Relaxed structures: Pm-3m BaZrO3(110) on I-42d CdSnAs2(100)

3 cells of BaZrO3(110) on 1 of CdSnAs2(100), with [1-10] along [010]; the film is strained by +3.2% and −4.7% in the plane and +0.4% along its normal. The learned potential PET-MAD placed the film on the substrate, for up to three pairs of terminations. DFT then relaxed up to 6 Å on each side of the interface, with the rest of the substrate held and the rest of the film rigid, and the same atoms of each slab alone.

The interface (32 As, 21 Ba, 16 Cd, 63 O, 16 Sn and 21 Zr atoms), relaxed in r2SCAN+rVV10:
169
Lattice="6.1211 0 0 0 11.989 0 0 0 60.48" pbc="T T F"
As 5.055 0.548 7.509
As 0.711 10.831 7.631
Sn 5.608 8.914 9.134
Sn 2.974 11.752 9.094
Cd 5.687 2.386 9.277
Cd 3.647 6.797 9.492
As 4.612 4.514 10.507
As 1.381 7.628 10.519
As 1.674 1.538 10.556
As 4.464 10.509 10.856
Cd 0.074 0.067 12.115
Sn 3.084 3.046 12.122
Sn 0.055 5.991 12.088
Cd 2.955 8.915 12.214
As 1.53 4.496 13.632
As 4.563 1.499 13.659
As 4.618 7.493 13.659
As 1.53 10.49 13.687
Sn 3.061 0 15.19
Cd 0 2.997 15.19
Cd 3.061 5.995 15.19
Sn 0 8.992 15.19
As 1.558 1.499 16.72
As 4.591 4.496 16.747
As 1.503 7.493 16.72
As 4.591 10.49 16.692
Cd 0 0 18.25
Sn 3.061 2.997 18.25
Sn 0 5.995 18.25
Cd 3.061 8.992 18.25
As 4.563 1.499 19.78
As 1.53 4.496 19.753
As 4.618 7.493 19.78
As 1.53 10.49 19.808
Sn 3.061 0 21.311
Cd 0 2.997 21.311
Cd 3.061 5.995 21.311
Sn 0 8.992 21.311
As 1.558 1.499 22.841
As 1.503 7.493 22.841
As 4.591 10.49 22.813
As 4.591 4.496 22.868
Cd 0 0 24.371
Sn 3.061 2.997 24.371
Sn 0 5.995 24.371
Cd 3.061 8.992 24.371
As 4.563 1.499 25.901
As 1.53 4.496 25.874
As 4.618 7.493 25.901
As 1.53 10.49 25.929
Cd 0.162 2.858 27.381
Cd 3.115 5.914 27.439
Sn 3.034 11.94 27.444
Sn 0.081 9.022 27.461
As 4.634 4.275 28.811
As 1.427 1.288 29.044
As 1.428 7.372 29.001
As 4.63 10.549 28.984
Cd 3.701 8.262 29.917
Sn 3.33 2.551 30.278
Cd 5.395 0.575 30.6
Sn 5.919 5.058 30.92
As 6.091 7.672 31.024
As 2.217 4.512 31.624
O 5.117 4.304 32.711
O 5.081 0.183 32.766
O 4.741 8.215 33.074
O 0.958 10.187 33.746
Ba 3.659 2.264 33.884
Ba 3.577 10.238 33.938
O 0.866 2.138 33.96
Zr 0.549 4.173 34.038
Ba 3.595 6.17 34.019
Zr 0.365 8.219 33.992
Zr 0.439 0.158 34.078
O 0.773 6.229 34.151
O 2.243 0.184 35.438
O 2.255 8.256 35.444
O 2.199 4.141 35.495
O 5.261 4.107 35.51
O 5.297 0.107 35.577
O 5.375 8.324 35.664
O 3.845 6.188 36.926
Zr 3.629 0.193 37.002
Ba 0.572 2.2 37.023
O 3.847 2.186 37.017
Zr 3.654 4.183 37
Ba 0.572 6.218 36.989
Zr 3.645 8.206 36.969
Ba 0.596 10.162 37.075
O 3.776 10.197 37.1
O 2.183 0.196 38.492
O 5.244 0.196 38.492
O 2.183 4.192 38.492
O 5.244 4.192 38.492
O 2.183 8.188 38.492
O 5.244 8.188 38.492
Zr 0.653 0.196 39.98
O 0.653 2.194 39.98
Ba 3.713 2.194 39.98
Zr 0.653 4.192 39.98
O 0.653 6.19 39.98
Ba 3.713 6.19 39.98
Zr 0.653 8.188 39.98
O 0.653 10.186 39.98
Ba 3.713 10.186 39.98
O 2.183 0.196 41.468
O 5.244 0.196 41.468
O 2.183 4.192 41.468
O 5.244 4.192 41.468
O 2.183 8.188 41.468
O 5.244 8.188 41.468
Zr 3.713 0.196 42.957
Ba 0.653 2.194 42.957
O 3.713 2.194 42.957
Zr 3.713 4.192 42.957
Ba 0.653 6.19 42.957
O 3.713 6.19 42.957
Zr 3.713 8.188 42.957
Ba 0.653 10.186 42.957
O 3.713 10.186 42.957
O 2.183 0.196 44.446
O 5.244 0.196 44.446
O 2.183 4.192 44.446
O 5.244 4.192 44.446
O 2.183 8.188 44.446
O 5.244 8.188 44.446
Zr 0.653 0.196 45.934
O 0.653 2.194 45.934
Ba 3.713 2.194 45.934
Zr 0.653 4.192 45.934
O 0.653 6.19 45.934
Ba 3.713 6.19 45.934
Zr 0.653 8.188 45.934
O 0.653 10.186 45.934
Ba 3.713 10.186 45.934
O 2.183 0.196 47.423
O 5.244 0.196 47.423
O 2.183 4.192 47.423
O 5.244 4.192 47.423
O 2.183 8.188 47.423
O 5.244 8.188 47.423
Zr 3.628 0.197 48.932
Ba 0.574 2.194 48.882
Zr 3.628 4.193 48.932
Ba 0.574 6.191 48.882
Zr 3.628 8.189 48.932
Ba 0.574 10.187 48.882
O 3.841 2.195 48.958
O 3.841 6.191 48.958
O 3.841 10.188 48.958
O 5.371 0.195 50.289
O 5.371 4.191 50.289
O 5.371 8.187 50.289
O 2.251 0.197 50.47
O 2.251 4.194 50.47
O 2.251 8.19 50.47
Zr 0.342 0.198 51.935
Zr 0.342 4.194 51.935
Zr 0.342 8.19 51.935
Ba 3.566 2.197 51.957
Ba 3.566 6.193 51.957
Ba 3.566 10.19 51.957
O 0.898 2.196 52.17
O 0.898 6.192 52.17
O 0.898 10.188 52.17
O 4.868 0.197 52.988
O 4.868 4.194 52.988
O 4.868 8.19 52.988

The strained slab of Pm-3m BaZrO3(110) alone (21 Ba, 63 O and 21 Zr atoms), relaxed in r2SCAN+rVV10:
105
Lattice="6.1211 0 0 0 11.989 0 0 0 33.6" pbc="T T F"
O 4.892 0.168 6.776
O 4.892 4.165 6.776
O 4.892 8.161 6.776
O 0.912 2.166 7.597
O 0.912 6.163 7.597
O 0.912 10.159 7.597
Zr 0.364 0.168 7.83
Ba 3.583 2.166 7.794
Zr 0.364 4.164 7.83
Ba 3.583 6.163 7.794
Zr 0.364 8.161 7.83
Ba 3.583 10.159 7.794
O 2.252 0.168 9.291
O 2.252 4.164 9.291
O 2.252 8.161 9.291
O 5.376 0.168 9.471
O 5.376 4.164 9.471
O 5.376 8.16 9.471
Zr 3.64 0.168 10.826
O 3.85 2.166 10.803
Zr 3.64 4.164 10.826
O 3.85 6.162 10.803
Zr 3.64 8.16 10.826
O 3.85 10.159 10.803
Ba 0.582 2.166 10.87
Ba 0.582 6.162 10.87
Ba 0.582 10.159 10.87
O 2.192 0.168 12.336
O 5.253 0.168 12.336
O 2.192 4.164 12.336
O 5.253 4.164 12.336
O 2.192 8.16 12.336
O 5.253 8.16 12.336
Zr 0.662 0.168 13.825
O 0.662 2.166 13.825
Ba 3.722 2.166 13.825
Zr 0.662 4.164 13.825
O 0.662 6.162 13.825
Ba 3.722 6.162 13.825
Zr 0.662 8.16 13.825
O 0.662 10.158 13.825
Ba 3.722 10.158 13.825
O 2.192 0.168 15.313
O 5.253 0.168 15.313
O 2.192 4.164 15.313
O 5.253 4.164 15.313
O 2.192 8.16 15.313
O 5.253 8.16 15.313
Zr 3.722 0.168 16.802
Ba 0.662 2.166 16.802
O 3.722 2.166 16.802
Zr 3.722 4.164 16.802
Ba 0.662 6.162 16.802
O 3.722 6.162 16.802
Zr 3.722 8.16 16.802
Ba 0.662 10.158 16.802
O 3.722 10.158 16.802
O 2.192 0.168 18.29
O 5.253 0.168 18.29
O 2.192 4.164 18.29
O 5.253 4.164 18.29
O 2.192 8.16 18.29
O 5.253 8.16 18.29
Zr 0.662 0.168 19.779
O 0.662 2.166 19.779
Ba 3.722 2.166 19.779
Zr 0.662 4.164 19.779
O 0.662 6.162 19.779
Ba 3.722 6.162 19.779
Zr 0.662 8.16 19.779
O 0.662 10.158 19.779
Ba 3.722 10.158 19.779
O 2.192 0.168 21.267
O 5.253 0.168 21.267
O 2.192 4.164 21.267
O 5.253 4.164 21.267
O 2.192 8.16 21.267
O 5.253 8.16 21.267
Ba 0.584 2.166 22.727
Ba 0.584 6.163 22.727
Ba 0.584 10.159 22.727
Zr 3.637 0.169 22.776
O 3.85 2.167 22.802
Zr 3.637 4.165 22.776
O 3.85 6.164 22.802
Zr 3.637 8.161 22.776
O 3.85 10.16 22.802
O 5.38 0.167 24.134
O 5.38 4.163 24.134
O 5.38 8.159 24.134
O 2.26 0.169 24.314
O 2.26 4.165 24.314
O 2.26 8.162 24.314
Zr 0.351 0.17 25.779
Ba 3.575 2.169 25.801
Zr 0.351 4.166 25.779
Ba 3.575 6.165 25.801
Zr 0.351 8.162 25.779
Ba 3.575 10.162 25.801
O 0.907 2.168 26.015
O 0.907 6.164 26.015
O 0.907 10.161 26.015
O 4.877 0.169 26.833
O 4.877 4.165 26.833
O 4.877 8.162 26.833
